Relaxed structures: Pd6SbTe2

Hydrostatic pressure was applied to Pd6SbTe2. The atoms and the lattice relaxed at each pressure.

Pd6SbTe2 (I4mm), unstable to distortion according to a learned potential, relaxed in PBEsol:
{"group": "I4mm", "cell": {"a": 4.064, "c": 20.249}, "sites": [["Pd", "2a", 0, 0, 0.0007], ["Pd", "2a", 0, 0, 0.6972], ["Pd", "4b", 0, 0.5, 0.0965], ["Pd", "4b", 0, 0.5, 0.4058], ["Sb", "2a", 0, 0, 0.5028], ["Te", "2a", 0, 0, 0.1859], ["Te", "2a", 0, 0, 0.8244]]}

Pd6SbTe2 (I4mm), unstable to distortion according to a learned potential, relaxed in HSE06:
{"group": "I4mm", "cell": {"a": 4.113, "c": 20.257}, "sites": [["Pd", "2a", 0, 0, 0.0004], ["Pd", "2a", 0, 0, 0.6988], ["Pd", "4b", 0, 0.5, 0.0955], ["Pd", "4b", 0, 0.5, 0.4066], ["Sb", "2a", 0, 0, 0.5032], ["Te", "2a", 0, 0, 0.1817], ["Te", "2a", 0, 0, 0.8273]]}

Pd6SbTe2 (I4mm), unstable to distortion according to a learned potential, relaxed in HISS:
{"group": "I4mm", "cell": {"a": 4.106, "c": 20.213}, "sites": [["Pd", "2a", 0, 0, 0.0003], ["Pd", "2a", 0, 0, 0.6992], ["Pd", "4b", 0, 0.5, 0.0953], ["Pd", "4b", 0, 0.5, 0.4067], ["Sb", "2a", 0, 0, 0.5034], ["Te", "2a", 0, 0, 0.1808], ["Te", "2a", 0, 0, 0.8279]]}

Pd6SbTe2 (I4mm), at 2.5 GPa, relaxed in r2SCAN:
{"group": "I4mm", "cell": {"a": 4.086, "c": 20.212}, "sites": [["Pd", "2a", 0, 0, 0.0007], ["Pd", "2a", 0, 0, 0.6973], ["Pd", "4b", 0, 0.5, 0.096], ["Pd", "4b", 0, 0.5, 0.4061], ["Sb", "2a", 0, 0, 0.5026], ["Te", "2a", 0, 0, 0.1857], ["Te", "2a", 0, 0, 0.8249]]}

Pd6SbTe2 (I4mm), at 2.5 GPa, relaxed in PBEsol:
{"group": "I4mm", "cell": {"a": 4.027, "c": 20.195}, "sites": [["Pd", "2a", 0, 0, 0.0006], ["Pd", "2a", 0, 0, 0.6972], ["Pd", "4b", 0, 0.5, 0.0969], ["Pd", "4b", 0, 0.5, 0.4051], ["Sb", "2a", 0, 0, 0.5028], ["Te", "2a", 0, 0, 0.1877], ["Te", "2a", 0, 0, 0.8233]]}

Pd6SbTe2 (I4mm), at 2.5 GPa, relaxed in HSE06:
{"group": "I4mm", "cell": {"a": 4.075, "c": 20.166}, "sites": [["Pd", "2a", 0, 0, 0.0002], ["Pd", "2a", 0, 0, 0.6988], ["Pd", "4b", 0, 0.5, 0.096], ["Pd", "4b", 0, 0.5, 0.4058], ["Sb", "2a", 0, 0, 0.5032], ["Te", "2a", 0, 0, 0.1836], ["Te", "2a", 0, 0, 0.8261]]}

Pd6SbTe2 (I4mm), at 5 GPa, relaxed in r2SCAN:
{"group": "I4mm", "cell": {"a": 4.051, "c": 20.139}, "sites": [["Pd", "2a", 0, 0, 0.0006], ["Pd", "2a", 0, 0, 0.6972], ["Pd", "4b", 0, 0.5, 0.0964], ["Pd", "4b", 0, 0.5, 0.4055], ["Sb", "2a", 0, 0, 0.5027], ["Te", "2a", 0, 0, 0.1873], ["Te", "2a", 0, 0, 0.824]]}

Pd6SbTe2 (I4mm), at 5 GPa, relaxed in PBEsol:
{"group": "I4mm", "cell": {"a": 3.995, "c": 20.142}, "sites": [["Pd", "2a", 0, 0, 0.0005], ["Pd", "2a", 0, 0, 0.6971], ["Pd", "4b", 0, 0.5, 0.0972], ["Pd", "4b", 0, 0.5, 0.4046], ["Sb", "2a", 0, 0, 0.5029], ["Te", "2a", 0, 0, 0.1892], ["Te", "2a", 0, 0, 0.8224]]}

Pd6SbTe2 (I4mm), at 5 GPa, relaxed in HSE06:
{"group": "I4mm", "cell": {"a": 4.043, "c": 20.073}, "sites": [["Pd", "2a", 0, 0, 0.0001], ["Pd", "2a", 0, 0, 0.6986], ["Pd", "4b", 0, 0.5, 0.0964], ["Pd", "4b", 0, 0.5, 0.4052], ["Sb", "2a", 0, 0, 0.5032], ["Te", "2a", 0, 0, 0.1852], ["Te", "2a", 0, 0, 0.8252]]}

Pd6SbTe2 (I4mm), at 7.5 GPa, relaxed in r2SCAN:
{"group": "I4mm", "cell": {"a": 4.021, "c": 20.073}, "sites": [["Pd", "2a", 0, 0, 0.0005], ["Pd", "2a", 0, 0, 0.6971], ["Pd", "4b", 0, 0.5, 0.0967], ["Pd", "4b", 0, 0.5, 0.405], ["Sb", "2a", 0, 0, 0.5027], ["Te", "2a", 0, 0, 0.1887], ["Te", "2a", 0, 0, 0.8232]]}

Pd6SbTe2 (I4mm), at 7.5 GPa, relaxed in PBEsol:
{"group": "I4mm", "cell": {"a": 3.966, "c": 20.089}, "sites": [["Pd", "2a", 0, 0, 0.0004], ["Pd", "2a", 0, 0, 0.697], ["Pd", "4b", 0, 0.5, 0.0974], ["Pd", "4b", 0, 0.5, 0.4041], ["Sb", "2a", 0, 0, 0.5029], ["Te", "2a", 0, 0, 0.1906], ["Te", "2a", 0, 0, 0.8216]]}

Pd6SbTe2 (I4mm), at 7.5 GPa, relaxed in HSE06:
{"group": "I4mm", "cell": {"a": 4.015, "c": 19.988}, "sites": [["Pd", "2a", 0, 0, 0], ["Pd", "2a", 0, 0, 0.6985], ["Pd", "4b", 0, 0.5, 0.0967], ["Pd", "4b", 0, 0.5, 0.4047], ["Sb", "2a", 0, 0, 0.5032], ["Te", "2a", 0, 0, 0.1867], ["Te", "2a", 0, 0, 0.8243]]}

Pd6SbTe2 (I4mm), at 10 GPa, relaxed in r2SCAN:
{"group": "I4mm", "cell": {"a": 3.994, "c": 20.01}, "sites": [["Pd", "2a", 0, 0, 0.0004], ["Pd", "2a", 0, 0, 0.697], ["Pd", "4b", 0, 0.5, 0.097], ["Pd", "4b", 0, 0.5, 0.4045], ["Sb", "2a", 0, 0, 0.5027], ["Te", "2a", 0, 0, 0.19], ["Te", "2a", 0, 0, 0.8224]]}

Pd6SbTe2 (I4mm), at 10 GPa, relaxed in PBEsol:
{"group": "I4mm", "cell": {"a": 3.941, "c": 20.034}, "sites": [["Pd", "2a", 0, 0, 0.0003], ["Pd", "2a", 0, 0, 0.6968], ["Pd", "4b", 0, 0.5, 0.0977], ["Pd", "4b", 0, 0.5, 0.4037], ["Sb", "2a", 0, 0, 0.5029], ["Te", "2a", 0, 0, 0.1919], ["Te", "2a", 0, 0, 0.8209]]}

Pd6SbTe2 (I4mm), at 10 GPa, relaxed in HSE06:
{"group": "I4mm", "cell": {"a": 3.989, "c": 19.914}, "sites": [["Pd", "2a", 0, 0, 0.6983], ["Pd", "2a", 0, 0, 0.9999], ["Pd", "4b", 0, 0.5, 0.097], ["Pd", "4b", 0, 0.5, 0.4043], ["Sb", "2a", 0, 0, 0.5033], ["Te", "2a", 0, 0, 0.1879], ["Te", "2a", 0, 0, 0.8236]]}

Pd6SbTe2 (I4mm), at 10 GPa, relaxed in HISS:
{"group": "I4mm", "cell": {"a": 3.986, "c": 19.873}, "sites": [["Pd", "2a", 0, 0, 0.6988], ["Pd", "2a", 0, 0, 0.9999], ["Pd", "4b", 0, 0.5, 0.0968], ["Pd", "4b", 0, 0.5, 0.4044], ["Sb", "2a", 0, 0, 0.5034], ["Te", "2a", 0, 0, 0.1868], ["Te", "2a", 0, 0, 0.8243]]}
